Relaxed structures from a DFT study of gaseous BMe(NH2); name: amido(methyl)boron

They can include metastable forms and fragments. An ion may have rearranged or come apart. Learned potentials proposed many of the starting structures.

The neutral form of BMe(NH2) (1 B, 1 C, 5 H and 1 N atoms, doublet), relaxed in ωB97X-D3(BJ):
8
pbc="F F F"
B -0.723 -0.193 0.05
C 0.296 0.599 0.939
H -0.059 1.619 1.115
H 0.394 0.132 1.923
H 1.297 0.659 0.488
N -0.472 -0.783 -1.179
H -1.167 -1.282 -1.708
H 0.434 -0.751 -1.629

The cation of BMe(NH2) (1 B, 1 C, 5 H and 1 N atoms, charge +1, singlet), relaxed in ωB97X-D3(BJ):
8
pbc="F F F"
B -0.078 -0.128 -0.202
C 0.275 0.633 1.033
H -0.285 1.571 1.095
H 0.105 0.027 1.929
H 1.347 0.876 0.988
N -0.372 -0.804 -1.306
H -1.298 -1.176 -1.5
H 0.307 -0.997 -2.037

The anion of BMe(NH2) (1 B, 1 C, 5 H and 1 N atoms, charge -1, singlet), relaxed in ωB97X-D3(BJ):
8
pbc="F F F"
B -0.926 -0.198 0.09
C 0.239 0.561 0.903
H -0.026 1.611 1.07
H 0.371 0.118 1.897
H 1.224 0.533 0.379
N -0.431 -0.738 -1.131
H -0.998 -1.248 -1.781
H 0.546 -0.64 -1.425
